Relaxed point defects in ZnGeAs2 (I-42d)

Each is one defect in a periodic cell, named by the atoms that it adds and removes. Nearby atoms may have rearranged, and its site needn't be the most stable one. Unless it was free, the lattice is the bulk crystal's, which may come from another functional.

One Zn vacancy (As32Ge16Zn15), relaxed in r2SCAN:
63
Lattice="-11.3462 0 0 0 -11.3462 0 17.0192 17.0192 11.199" pbc="T T T"
Ge -8.553 -8.54 0.026
Ge -2.793 -2.806 0.026
Zn -5.673 0 0.003
As -1.326 -1.267 1.23
As 1.326 1.267 1.23
As -7.103 -7.095 1.396
As -1.42 -7.108 1.392
As -4.243 -4.251 1.396
As 1.42 -4.238 1.392
As -7.106 -1.415 1.405
As -4.24 1.415 1.405
Zn -0.05 -2.758 2.714
Zn 0.05 2.758 2.714
Ge -2.826 -5.675 2.794
Ge 2.826 -5.672 2.794
Zn -5.677 -2.835 2.795
Ge -2.801 -0.05 2.759
Ge 2.801 0.05 2.759
Zn -5.67 2.835 2.795
As 4.251 -4.262 4.199
As -1.405 -4.232 4.176
As -4.251 -1.421 4.198
As 1.416 -1.411 4.17
As -1.416 1.411 4.17
As 4.251 1.421 4.198
As 1.405 4.232 4.176
As -4.251 4.262 4.199
Zn 2.823 -2.831 5.591
Ge 0 0 5.582
Ge 5.673 0 5.597
Zn -2.823 2.831 5.591
Zn 2.843 2.851 5.603
Ge 0 5.673 5.598
Ge 5.673 5.673 5.612
Zn 8.503 8.496 5.603
As 1.412 1.422 6.994
As 7.094 1.423 6.997
As 4.263 4.258 7.024
As 9.904 4.268 7.019
As 1.442 7.078 7.019
As 7.084 7.088 7.024
As 4.253 9.923 6.997
As 9.934 9.924 6.994
Ge 11.348 2.847 8.4
Ge 5.723 2.873 8.435
Ge 5.624 8.474 8.435
Ge 11.344 8.499 8.4
Zn 2.838 11.349 8.398
Zn 8.508 11.343 8.398
Zn 8.431 5.622 8.482
Zn 2.916 5.724 8.482
As 12.781 4.253 9.803
As 9.911 7.093 9.803
As 7.088 9.914 9.789
As 12.769 9.916 9.798
As 4.258 12.778 9.789
As 9.924 12.776 9.798
As 6.938 4.347 9.966
As 4.408 6.999 9.966
Ge 14.213 8.466 11.168
Zn 5.673 11.346 11.192
Zn 11.346 11.346 11.196
Ge 8.479 14.226 11.168
